Relaxed structures from a DFT study of these cases:
- tetrakis(dimethylamido)molybdenum adsorbed on a full inhibitor layer of aniline (bound by aniline → C6H6N* + ½ H2; 4.5 per nm²) on bare TiN(100)
- the reaction [C6H6N]* + Mo(NMe2)4 → NMe2* + [C6H6N]Mo(NMe2)3 (Mo(NMe2)4 = tetrakis(dimethylamido)molybdenum) at a full inhibitor layer of aniline (bound by aniline → C6H6N* + ½ H2; 4.5 per nm²) on bare TiN(100)
- the reaction Mo(NMe2)4 → C8H23MoN4* + H* (by C-H scission, on the surface's metal atoms; Mo(NMe2)4 = tetrakis(dimethylamido)molybdenum) at a full inhibitor layer of aniline (bound by aniline → C6H6N* + ½ H2; 4.5 per nm²) on bare TiN(100)
- tetrakis(dimethylamido)molybdenum adsorbed on a full inhibitor layer of aniline (bound by aniline → C6H6N* + ½ H2; 4.5 per nm²), less one molecule per cell, on bare TiN(100)
- the reaction Mo(NMe2)4 → C8H23MoN4* + H* (by C-H scission, on the surface's metal atoms; Mo(NMe2)4 = tetrakis(dimethylamido)molybdenum) at a full inhibitor layer of aniline (bound by aniline → C6H6N* + ½ H2; 4.5 per nm²), less one molecule per cell, on bare TiN(100)
- the reaction [C6H5N]H* + Mo(NMe2)4 → [C6H5N]Mo(NMe2)3* + HNMe2 (Mo(NMe2)4 = tetrakis(dimethylamido)molybdenum) at a full inhibitor layer of aniline (bound by aniline → C6H6N* + ½ H2; 4.5 per nm²), less one molecule per cell, on bare TiN(100)

They can include metastable forms and reference structures, such as a clean host or a free molecule. Learned potentials proposed many of the starting structures, and made any amorphous part.

A slab (C50H66MoN91Ti80, net moment 1.1 μB), relaxed in r2SCAN+rVV10 with the first 80 atoms held:
288
Lattice="13.3585 0 0 0 13.3585 0 0 0 30" pbc="T T F"
N 0 0 6
N 6.679 0 6
Ti 4.676 0.668 6
Ti 11.355 0.668 6
N 2.672 1.336 6
N 9.351 1.336 6
Ti 0.668 2.004 6
Ti 7.347 2.004 6
N 5.343 2.672 6
N 12.023 2.672 6
Ti 3.34 3.34 6
Ti 10.019 3.34 6
N 1.336 4.008 6
N 8.015 4.008 6
Ti 6.011 4.676 6
Ti 12.691 4.676 6
N 4.008 5.343 6
N 10.687 5.343 6
Ti 2.004 6.011 6
Ti 8.683 6.011 6
N 0 6.679 6
N 6.679 6.679 6
Ti 4.676 7.347 6
Ti 11.355 7.347 6
N 2.672 8.015 6
N 9.351 8.015 6
Ti 0.668 8.683 6
Ti 7.347 8.683 6
N 5.343 9.351 6
N 12.023 9.351 6
Ti 3.34 10.019 6
Ti 10.019 10.019 6
N 1.336 10.687 6
N 8.015 10.687 6
Ti 6.011 11.355 6
Ti 12.691 11.355 6
N 4.008 12.023 6
N 10.687 12.023 6
Ti 2.004 12.691 6
Ti 8.683 12.691 6
Ti 0 0 8.112
Ti 6.679 0 8.112
N 4.676 0.668 8.112
N 11.355 0.668 8.112
Ti 2.672 1.336 8.112
Ti 9.351 1.336 8.112
N 0.668 2.004 8.112
N 7.347 2.004 8.112
Ti 5.343 2.672 8.112
Ti 12.023 2.672 8.112
N 3.34 3.34 8.112
N 10.019 3.34 8.112
Ti 1.336 4.008 8.112
Ti 8.015 4.008 8.112
N 6.011 4.676 8.112
N 12.691 4.676 8.112
Ti 4.008 5.343 8.112
Ti 10.687 5.343 8.112
N 2.004 6.011 8.112
N 8.683 6.011 8.112
Ti 0 6.679 8.112
Ti 6.679 6.679 8.112
N 4.676 7.347 8.112
N 11.355 7.347 8.112
Ti 2.672 8.015 8.112
Ti 9.351 8.015 8.112
N 0.668 8.683 8.112
N 7.347 8.683 8.112
Ti 5.343 9.351 8.112
Ti 12.023 9.351 8.112
N 3.34 10.019 8.112
N 10.019 10.019 8.112
Ti 1.336 10.687 8.112
Ti 8.015 10.687 8.112
N 6.011 11.355 8.112
N 12.691 11.355 8.112
Ti 4.008 12.023 8.112
Ti 10.687 12.023 8.112
N 2.004 12.691 8.112
N 8.683 12.691 8.112
N 0 0 10.233
Ti 4.696 0.664 10.224
Ti 11.37 0.659 10.222
N 2.678 1.336 10.243
N 9.354 1.332 10.229
Ti 0.678 2.034 10.223
Ti 7.349 2.013 10.241
N 12.02 2.673 10.237
Ti 10.003 3.352 10.221
Ti 12.731 4.669 10.231
N 10.687 5.341 10.241
Ti 1.961 5.993 10.248
Ti 8.636 6.002 10.226
Ti 4.702 7.32 10.23
Ti 11.39 7.323 10.215
N 2.68 8 10.238
N 9.358 8.008 10.236
Ti 0.671 8.67 10.208
Ti 7.343 8.683 10.221
N 12.012 9.348 10.228
N 5.334 9.358 10.238
Ti 3.307 10.028 10.225
Ti 9.978 10.036 10.218
N 1.338 10.678 10.249
Ti 12.732 11.34 10.227
Ti 6.054 11.371 10.234
N 4.011 12.023 10.244
N 10.687 12.021 10.238
Ti 1.98 12.682 10.224
Ti 8.642 12.686 10.215
N 6.675 0.011 10.266
N 5.337 2.684 10.251
Ti 3.315 3.363 10.256
N 1.341 4.011 10.278
N 8.019 4.004 10.265
Ti 6.045 4.691 10.255
N 4.006 5.343 10.251
N -0.001 6.674 10.256
N 6.678 6.684 10.284
N 8.012 10.687 10.252
Ti 9.357 1.345 12.212
Ti 2.65 1.357 12.244
Ti 5.359 2.668 12.241
Ti 10.691 5.324 12.221
Ti 2.658 8.014 12.218
Ti 9.357 8.021 12.216
Ti 5.336 9.352 12.215
Ti 12.033 9.354 12.209
Ti 3.988 12.032 12.231
Ti 10.682 12.02 12.223
N 11.342 0.649 12.312
N 4.638 0.67 12.326
N 0.668 1.992 12.254
N 7.357 2.023 12.338
Ti 12.045 2.638 12.255
N 10.048 3.32 12.323
Ti 4.015 5.35 12.266
N 8.702 6.021 12.332
N 4.658 7.359 12.34
N 11.344 7.35 12.315
N 0.669 8.67 12.255
N 7.354 8.701 12.266
N 10.02 10.009 12.337
N 2.01 12.678 12.319
N 8.702 12.704 12.32
Ti 13.355 13.306 12.268
N 3.351 3.338 12.408
N 6.022 4.693 12.4
N 12.668 4.672 12.352
N 1.991 6.016 12.412
N 3.348 10.009 12.369
N 12.674 11.335 12.361
N 6.003 11.358 12.375
Ti 6.647 0.002 12.499
Ti 8.055 4.015 12.519
Ti 13.303 6.696 12.536
Ti 1.359 10.638 12.477
Ti 8.041 10.694 12.516
Ti 1.323 4.051 12.626
Ti 6.684 6.693 12.555
H 7.036 8.259 14.318
H 9.037 1.529 14.44
H 4.831 5.388 14.446
N 6.561 0.365 14.476
N 8.341 4.131 14.525
H 10.519 6.749 14.471
N 13.221 6.956 14.506
N 6.797 7.291 14.531
H 10.668 10.436 14.502
N 1.199 10.483 14.468
N 8.004 10.747 14.506
H 7.147 1.162 14.703
N 1.217 3.835 14.686
H 3.055 5.721 14.674
H 3.125 8.604 14.652
H 0.389 11.036 14.711
H 4.849 11.662 14.684
C 12.697 2.265 14.824
C 0.73 2.546 14.823
H 11.989 3.088 14.79
H 3.305 3.525 14.777
H 8.208 5.092 14.828
H 7.063 11 14.8
C 12.252 0.966 14.943
C 1.623 1.449 14.945
H 0.811 7.058 14.865
C 1.161 0.147 15.038
H 11.196 0.758 14.965
H 2.696 1.628 14.988
C 13.146 13.258 15.014
H 5.696 3.307 15.111
C 3.972 5.343 15.136
H 1.867 12.689 15.126
H 12.724 12.277 15.169
C 9.101 1.994 15.421
C 10.94 7.159 15.382
C 10.256 10.768 15.448
C 12.337 7.318 15.497
C 8.761 3.353 15.569
N 3.728 3.972 15.592
C 2.745 8.983 15.6
C 1.764 9.995 15.608
C 8.86 10.915 15.569
C 5.106 12.153 15.622
C 5.993 13.248 15.618
H 12.432 4.862 15.807
C 4.942 3.215 15.908
C 6.659 7.247 15.902
H 4.678 2.166 16.039
H 4.232 5.996 15.961
H 6.649 5.117 16.105
H 6.601 9.384 16.107
H 9.656 0.139 16.331
H 9.026 7.303 16.318
C 10.092 7.44 16.443
H 12.141 10.704 16.437
C 9.45 1.19 16.497
C 11.088 10.926 16.545
C 6.622 6.054 16.639
C 6.613 8.447 16.647
H 11.293 3.775 16.661
H 4.077 7.772 16.741
C 12.818 7.785 16.737
H 5.405 3.559 16.832
Mo 1.662 3.87 16.753
C 12.108 4.494 16.778
C 3.287 8.507 16.783
H 3.98 10.771 16.777
C 4.624 11.631 16.812
C 6.301 0.464 16.876
H 6.96 1.323 16.907
C 8.864 3.862 16.888
H 0.53 7.894 16.866
C 1.383 10.503 16.875
C 8.364 11.228 16.853
H 0.661 11.31 16.918
H 8.713 4.92 17.047
H 7.296 11.331 16.991
H 11.707 5.336 17.355
H 0.411 1.218 17.491
N 13.214 3.88 17.476
H 1.898 0.254 17.594
C 10.589 7.884 17.662
C 9.486 1.704 17.785
N 2.182 2.319 17.82
H 4.251 5.01 17.775
C 11.964 8.056 17.792
C 10.586 11.272 17.793
C 9.208 11.412 17.933
C 1.371 1.13 17.997
C 9.19 3.055 17.962
N 2.172 5.333 17.959
C 6.624 6.063 18.028
C 6.599 8.452 18.028
C 2.889 9.013 18.017
C 1.927 10.018 18.049
C 4.991 12.167 18.041
C 5.832 13.279 18.055
H 4.064 3.036 18.449
C 3.536 5.504 18.421
H 3.879 1.281 18.482
H 0.255 5.993 18.545
H 3.81 6.559 18.468
H 9.913 8.115 18.476
H 6.576 9.404 18.548
H 9.73 1.062 18.622
H 6.644 5.114 18.557
H 11.249 11.383 18.643
C 3.365 2.231 18.651
H 12.078 2.602 18.689
C 6.617 7.254 18.742
H 12.384 8.41 18.729
C 12.796 3.425 18.789
H 9.248 3.502 18.95
C 1.282 6.012 18.89
H 3.356 8.662 18.929
H 8.777 11.664 18.897
H 6.133 0.37 18.996
H 1.581 7.06 18.992
H 1.613 10.445 18.996
H 4.619 11.729 18.96
H 1.192 0.941 19.065
H 12.281 4.233 19.324
H 0.29 3.1 19.38
H 3.654 5.095 19.436
H 3.09 2.278 19.716
H 6.624 7.251 19.825
H 1.344 5.548 19.885

A slab (C48H59MoN90Ti80), relaxed in r2SCAN+rVV10 with the first 80 atoms held:
278
Lattice="13.3585 0 0 0 13.3585 0 0 0 30" pbc="T T F"
N 0 0 6
N 6.679 0 6
Ti 4.676 0.668 6
Ti 11.355 0.668 6
N 2.672 1.336 6
N 9.351 1.336 6
Ti 0.668 2.004 6
Ti 7.347 2.004 6
N 5.343 2.672 6
N 12.023 2.672 6
Ti 3.34 3.34 6
Ti 10.019 3.34 6
N 1.336 4.008 6
N 8.015 4.008 6
Ti 6.011 4.676 6
Ti 12.691 4.676 6
N 4.008 5.343 6
N 10.687 5.343 6
Ti 2.004 6.011 6
Ti 8.683 6.011 6
N 0 6.679 6
N 6.679 6.679 6
Ti 4.676 7.347 6
Ti 11.355 7.347 6
N 2.672 8.015 6
N 9.351 8.015 6
Ti 0.668 8.683 6
Ti 7.347 8.683 6
N 5.343 9.351 6
N 12.023 9.351 6
Ti 3.34 10.019 6
Ti 10.019 10.019 6
N 1.336 10.687 6
N 8.015 10.687 6
Ti 6.011 11.355 6
Ti 12.691 11.355 6
N 4.008 12.023 6
N 10.687 12.023 6
Ti 2.004 12.691 6
Ti 8.683 12.691 6
Ti 0 0 8.112
Ti 6.679 0 8.112
N 4.676 0.668 8.112
N 11.355 0.668 8.112
Ti 2.672 1.336 8.112
Ti 9.351 1.336 8.112
N 0.668 2.004 8.112
N 7.347 2.004 8.112
Ti 5.343 2.672 8.112
Ti 12.023 2.672 8.112
N 3.34 3.34 8.112
N 10.019 3.34 8.112
Ti 1.336 4.008 8.112
Ti 8.015 4.008 8.112
N 6.011 4.676 8.112
N 12.691 4.676 8.112
Ti 4.008 5.343 8.112
Ti 10.687 5.343 8.112
N 2.004 6.011 8.112
N 8.683 6.011 8.112
Ti 0 6.679 8.112
Ti 6.679 6.679 8.112
N 4.676 7.347 8.112
N 11.355 7.347 8.112
Ti 2.672 8.015 8.112
Ti 9.351 8.015 8.112
N 0.668 8.683 8.112
N 7.347 8.683 8.112
Ti 5.343 9.351 8.112
Ti 12.023 9.351 8.112
N 3.34 10.019 8.112
N 10.019 10.019 8.112
Ti 1.336 10.687 8.112
Ti 8.015 10.687 8.112
N 6.011 11.355 8.112
N 12.691 11.355 8.112
Ti 4.008 12.023 8.112
Ti 10.687 12.023 8.112
N 2.004 12.691 8.112
N 8.683 12.691 8.112
Ti 4.707 0.657 10.236
Ti 11.371 0.654 10.231
N 2.683 1.331 10.25
N 9.354 1.329 10.233
Ti 0.679 2.016 10.221
Ti 7.348 2.007 10.233
N 5.34 2.68 10.248
N 12.02 2.671 10.235
Ti 3.321 3.346 10.245
Ti 9.997 3.348 10.217
Ti 6.054 4.687 10.236
Ti 12.722 4.67 10.228
N 4.009 5.341 10.247
N 10.685 5.341 10.231
Ti 1.963 6.007 10.237
Ti 8.641 6.004 10.215
Ti 4.698 7.33 10.215
Ti 11.384 7.333 10.211
N 2.675 8.007 10.234
N 9.356 8.012 10.235
Ti 0.667 8.681 10.223
Ti 7.346 8.683 10.224
N 5.335 9.359 10.238
N 12.012 9.353 10.236
Ti 3.303 10.031 10.228
Ti 9.982 10.043 10.224
Ti 12.732 11.339 10.24
Ti 6.052 11.365 10.228
N 4.012 12.022 10.247
N 10.685 12.022 10.247
Ti 1.981 12.683 10.236
Ti 8.635 12.688 10.227
N 0.001 13.355 10.235
N 6.676 0.008 10.27
N 1.34 4.008 10.262
N 8.02 4.003 10.257
N 6.677 6.686 10.262
N 13.356 6.679 10.257
N 1.336 10.68 10.262
N 8.013 10.686 10.259
Ti 9.352 1.345 12.214
Ti 12.049 2.649 12.247
Ti 5.355 2.676 12.24
Ti 4.013 5.339 12.234
Ti 10.688 5.326 12.206
Ti 2.657 8.003 12.219
Ti 9.36 8.022 12.218
Ti 5.337 9.338 12.213
Ti 12.024 9.351 12.222
Ti 4.003 12.028 12.232
Ti 10.677 12.022 12.241
N 11.34 0.655 12.329
Ti 2.654 1.365 12.265
N 0.669 1.987 12.256
N 7.361 2.027 12.317
N 10.043 3.325 12.328
N 12.666 4.674 12.347
N 8.703 6.023 12.312
N 4.649 7.35 12.329
N 11.346 7.346 12.294
N 0.659 8.671 12.301
N 7.349 8.689 12.292
N 2.017 12.673 12.331
Ti 13.357 13.323 12.278
N 4.668 0.671 12.37
N 3.354 3.343 12.385
Ti 1.342 4.064 12.415
N 6.012 4.688 12.375
N 2.003 6.023 12.374
N 3.348 10.007 12.359
N 10.021 10.009 12.353
N 5.991 11.347 12.36
N 12.679 11.335 12.387
N 8.694 12.709 12.351
Ti 8.056 4.012 12.519
Ti 6.668 6.694 12.48
Ti 13.303 6.67 12.456
Ti 1.377 10.653 12.531
Ti 8.03 10.683 12.5
Ti 6.643 0.009 12.573
H 10.509 6.788 14.408
N 6.694 0.236 14.541
H 9.599 1.831 14.538
N 8.235 4.144 14.501
N 6.726 7.11 14.477
N 7.924 10.716 14.51
H 10.604 10.936 14.542
N 1.15 4.036 14.618
H 2.909 6.363 14.643
N 13.238 6.883 14.59
H 7.155 8.021 14.629
N 1.332 10.485 14.56
H 0.742 7.405 14.726
H 3.964 10.066 14.664
H 7.657 0.473 14.775
H 12.018 3.079 14.834
H 5.511 4.777 14.77
H 7.865 5.048 14.783
H 0.357 10.435 14.849
H 6.946 10.812 14.774
C 0.088 0.005 14.929
H 11.423 0.674 14.925
C 12.457 0.977 14.922
C 12.795 2.323 14.866
C 0.789 2.717 14.859
H 4.159 12.85 14.883
C 1.432 0.394 15.001
C 1.79 1.728 15
H 13.192 12.317 14.97
H 2.825 2.038 15.108
H 2.178 12.978 15.054
C 10.895 7.409 15.205
H 2.496 8.015 15.193
H 11.387 4.902 15.3
C 12.281 7.564 15.364
C 9.35 2.236 15.519
C 2.902 7.037 15.503
C 10.107 11.256 15.456
C 8.65 3.453 15.601
C 3.511 10.241 15.633
C 8.704 11.127 15.555
C 5.927 0.413 15.67
C 5.682 5.304 15.703
C 6.313 6.566 15.662
C 2.124 10.49 15.686
H 3.933 7.208 15.819
C 4.598 13.333 15.751
H 8.939 7.694 16.004
C 9.994 7.895 16.146
Mo 0.871 5.051 16.182
C 11.296 4.801 16.383
C 12.696 8.342 16.463
H 11.944 11.667 16.465
H 10.287 0.619 16.561
H 11.085 3.757 16.633
N 2.133 6.453 16.58
H 0.398 8.504 16.609
C 10.867 11.614 16.56
C 9.782 1.568 16.654
H 10.446 5.399 16.711
H 5.333 9.94 16.697
C 6.472 1 16.831
H 7.489 1.347 16.804
C 4.276 10.165 16.785
C 8.125 11.437 16.809
C 3.883 0.072 16.936
H 4.956 3.7 16.895
C 8.422 3.957 16.905
C 5.37 4.701 16.905
C 6.533 7.218 16.896
H 6.99 8.204 16.896
H 7.044 11.404 16.904
H 7.935 4.916 17.009
N 12.499 5.231 17.041
C 1.575 10.714 16.972
H 2.882 13.027 16.99
H 0.514 10.924 17.056
C 10.433 8.576 17.269
C 11.798 8.815 17.404
H 12.926 2.775 17.579
N 1.399 3.838 17.618
H 1.012 1.78 17.787
C 10.282 11.881 17.792
C 9.536 2.077 17.924
C 2.368 7.063 17.873
H 2.104 8.125 17.856
C 8.896 11.802 17.897
C 5.752 1.106 18.004
C 8.846 3.283 18.033
H 9.728 8.956 17.997
C 3.714 10.363 18.04
C 4.446 0.629 18.076
C 0.548 2.74 18.052
H 3.249 4.675 18.105
C 5.628 5.341 18.117
C 6.196 6.611 18.097
H 3.43 6.992 18.137
C 2.354 10.648 18.117
H 3.21 2.906 18.156
H 12.17 9.378 18.254
C 2.639 3.82 18.361
C 12.294 5.391 18.466
H 11.696 6.292 18.648
H 1.776 6.567 18.641
H 10.892 12.16 18.643
H 9.858 1.529 18.801
H 8.403 12.04 18.834
H 6.226 1.559 18.87
H 11.75 4.533 18.882
H 4.323 10.31 18.934
H 3.883 0.67 19.001
H 8.643 3.714 19.008
H 13.244 5.494 18.989
H 6.394 7.134 19.027
H 0.42 2.759 19.142
H 5.401 4.853 19.058
H 1.889 10.824 19.082
H 2.43 3.838 19.442

A slab (C48H59MoN90Ti80, net moment 1 μB), relaxed in r2SCAN+rVV10 with the first 80 atoms held:
278
Lattice="13.3585 0 0 0 13.3585 0 0 0 30" pbc="T T F"
N 0 0 6
N 6.679 0 6
Ti 4.676 0.668 6
Ti 11.355 0.668 6
N 2.672 1.336 6
N 9.351 1.336 6
Ti 0.668 2.004 6
Ti 7.347 2.004 6
N 5.343 2.672 6
N 12.023 2.672 6
Ti 3.34 3.34 6
Ti 10.019 3.34 6
N 1.336 4.008 6
N 8.015 4.008 6
Ti 6.011 4.676 6
Ti 12.691 4.676 6
N 4.008 5.343 6
N 10.687 5.343 6
Ti 2.004 6.011 6
Ti 8.683 6.011 6
N 0 6.679 6
N 6.679 6.679 6
Ti 4.676 7.347 6
Ti 11.355 7.347 6
N 2.672 8.015 6
N 9.351 8.015 6
Ti 0.668 8.683 6
Ti 7.347 8.683 6
N 5.343 9.351 6
N 12.023 9.351 6
Ti 3.34 10.019 6
Ti 10.019 10.019 6
N 1.336 10.687 6
N 8.015 10.687 6
Ti 6.011 11.355 6
Ti 12.691 11.355 6
N 4.008 12.023 6
N 10.687 12.023 6
Ti 2.004 12.691 6
Ti 8.683 12.691 6
Ti 0 0 8.112
Ti 6.679 0 8.112
N 4.676 0.668 8.112
N 11.355 0.668 8.112
Ti 2.672 1.336 8.112
Ti 9.351 1.336 8.112
N 0.668 2.004 8.112
N 7.347 2.004 8.112
Ti 5.343 2.672 8.112
Ti 12.023 2.672 8.112
N 3.34 3.34 8.112
N 10.019 3.34 8.112
Ti 1.336 4.008 8.112
Ti 8.015 4.008 8.112
N 6.011 4.676 8.112
N 12.691 4.676 8.112
Ti 4.008 5.343 8.112
Ti 10.687 5.343 8.112
N 2.004 6.011 8.112
N 8.683 6.011 8.112
Ti 0 6.679 8.112
Ti 6.679 6.679 8.112
N 4.676 7.347 8.112
N 11.355 7.347 8.112
Ti 2.672 8.015 8.112
Ti 9.351 8.015 8.112
N 0.668 8.683 8.112
N 7.347 8.683 8.112
Ti 5.343 9.351 8.112
Ti 12.023 9.351 8.112
N 3.34 10.019 8.112
N 10.019 10.019 8.112
Ti 1.336 10.687 8.112
Ti 8.015 10.687 8.112
N 6.011 11.355 8.112
N 12.691 11.355 8.112
Ti 4.008 12.023 8.112
Ti 10.687 12.023 8.112
N 2.004 12.691 8.112
N 8.683 12.691 8.112
Ti 4.708 0.657 10.239
Ti 11.371 0.655 10.232
N 2.683 1.332 10.25
N 9.355 1.328 10.234
Ti 0.68 2.02 10.221
Ti 7.348 2.006 10.232
N 5.339 2.68 10.248
N 12.02 2.671 10.236
Ti 3.319 3.347 10.244
Ti 9.996 3.348 10.22
Ti 6.053 4.688 10.236
Ti 12.723 4.671 10.229
N 4.008 5.342 10.249
N 10.686 5.34 10.234
Ti 1.961 6.007 10.238
Ti 8.641 6.002 10.216
Ti 4.699 7.329 10.214
Ti 11.386 7.332 10.214
N 2.676 8.007 10.235
N 9.357 8.01 10.235
Ti 0.666 8.682 10.222
Ti 7.347 8.682 10.225
N 5.336 9.358 10.237
N 12.012 9.353 10.236
Ti 3.304 10.033 10.223
Ti 9.983 10.043 10.224
Ti 12.732 11.339 10.238
Ti 6.054 11.365 10.228
N 4.013 12.023 10.245
N 10.685 12.023 10.247
Ti 1.982 12.685 10.234
Ti 8.635 12.688 10.228
N 0.001 13.357 10.234
N 6.676 0.007 10.268
N 1.34 4.009 10.266
N 8.019 4.002 10.257
N 6.678 6.685 10.262
N 13.356 6.68 10.259
N 1.337 10.681 10.258
N 8.014 10.685 10.259
Ti 9.351 1.344 12.216
Ti 5.354 2.674 12.239
Ti 4.011 5.342 12.239
Ti 10.686 5.324 12.211
Ti 2.659 8.005 12.216
Ti 9.36 8.021 12.216
Ti 5.34 9.335 12.211
Ti 12.025 9.353 12.224
Ti 4.006 12.028 12.229
Ti 10.678 12.022 12.242
N 11.34 0.655 12.327
Ti 2.65 1.367 12.267
N 0.669 1.988 12.253
N 7.356 2.021 12.313
Ti 12.052 2.647 12.251
N 10.04 3.326 12.335
N 12.667 4.677 12.347
N 8.704 6.018 12.319
N 11.346 7.344 12.298
N 4.65 7.351 12.329
N 0.662 8.676 12.298
N 7.351 8.687 12.297
N 3.348 10.007 12.338
N 10.023 10.008 12.347
N 2.019 12.675 12.325
Ti 13.357 13.322 12.279
N 4.67 0.671 12.375
N 3.353 3.346 12.382
Ti 1.344 4.072 12.439
N 6.012 4.688 12.367
N 2.004 6.028 12.385
N 5.992 11.342 12.359
N 12.681 11.336 12.385
N 8.693 12.708 12.353
Ti 8.049 4.003 12.524
Ti 6.67 6.692 12.483
Ti 13.302 6.679 12.468
Ti 1.378 10.658 12.525
Ti 8.034 10.681 12.502
Ti 6.643 0.01 12.586
H 10.522 7.008 14.422
H 9.587 1.794 14.537
N 8.155 4.072 14.503
N 6.71 7.079 14.479
H 4.037 10.17 14.524
N 1.386 10.517 14.542
N 7.971 10.708 14.512
H 10.655 10.959 14.504
N 6.705 0.183 14.553
N 1.166 4.044 14.618
N 13.251 6.928 14.581
H 5.422 4.775 14.687
H 0.793 7.38 14.724
H 7.162 7.973 14.661
H 7.69 0.299 14.789
C 0.799 2.728 14.843
H 12.025 3.084 14.843
H 7.746 4.955 14.796
H 2.835 6.558 14.831
H 6.997 10.789 14.796
C 0.103 0.01 14.898
H 11.437 0.676 14.904
C 12.47 0.982 14.901
C 12.804 2.329 14.856
H 0.427 10.431 14.874
H 13.21 12.322 14.933
H 4.105 13.083 14.871
C 1.445 0.402 14.981
C 1.801 1.735 14.978
H 2.189 12.983 15.047
H 2.835 2.049 15.088
H 11.358 5.001 15.104
C 10.948 7.583 15.233
C 12.343 7.657 15.373
C 10.166 11.27 15.425
C 9.329 2.195 15.517
C 3.618 10.309 15.513
C 8.767 11.117 15.548
C 8.576 3.38 15.601
C 5.579 5.278 15.635
C 6.249 6.521 15.64
H 2.424 8.125 15.594
C 2.23 10.526 15.63
C 5.966 0.37 15.702
C 4.597 0.082 15.77
C 2.799 7.108 15.777
H 3.825 7.21 16.139
H 9.025 7.923 16.093
C 11.162 4.878 16.175
Mo 0.738 5.03 16.197
C 10.092 8.064 16.219
H 10.916 3.831 16.368
H 10.287 5.476 16.434
H 12.016 11.688 16.411
C 12.816 8.39 16.48
H 5.481 9.978 16.495
C 10.941 11.63 16.519
H 10.377 0.649 16.561
H 0.526 8.506 16.606
C 4.427 10.192 16.631
C 9.822 1.569 16.651
N 1.998 6.392 16.746
H 4.786 3.661 16.768
C 5.222 4.652 16.813
C 8.21 11.401 16.816
C 6.581 0.81 16.892
H 7.633 1.033 16.877
C 8.329 3.876 16.903
N 12.31 5.261 16.948
C 6.461 7.133 16.895
H 6.952 8.101 16.932
C 1.731 10.706 16.94
H 7.133 11.343 16.935
C 3.903 0.178 16.968
H 7.788 4.805 17.006
H 2.861 13.251 17.008
H 0.672 10.906 17.07
C 10.587 8.67 17.359
C 11.963 8.86 17.461
H 12.6 2.833 17.603
N 1.151 3.746 17.607
H 0.61 1.72 17.703
H 2.937 2.635 17.752
C 10.374 11.884 17.761
C 9.578 2.083 17.919
C 3.909 10.322 17.913
C 8.992 11.777 17.892
C 0.234 2.701 18.029
C 8.816 3.245 18.029
H 3.096 4.382 18.005
C 5.463 5.257 18.046
C 4.533 0.593 18.134
C 5.883 0.922 18.078
C 6.072 6.509 18.071
C 2.2 6.846 18.108
H 9.917 9.035 18.126
C 2.552 10.598 18.052
C 2.458 3.525 18.181
H 1.874 7.886 18.226
H 12.378 9.378 18.32
C 11.998 5.363 18.359
H 3.264 6.8 18.371
H 11.326 6.214 18.519
H 10.997 12.163 18.604
H 11.493 4.46 18.728
H 9.958 1.572 18.796
H 1.637 6.224 18.804
H 4.55 10.232 18.781
H 8.512 11.997 18.839
H 12.902 5.524 18.945
H 6.408 1.261 18.965
H 8.607 3.675 19.004
H 5.199 4.754 18.968
H 6.261 7.003 19.018
H 2.122 10.735 19.039
H 3.981 0.646 19.065
H 0.152 2.677 19.124
H 2.374 3.355 19.264
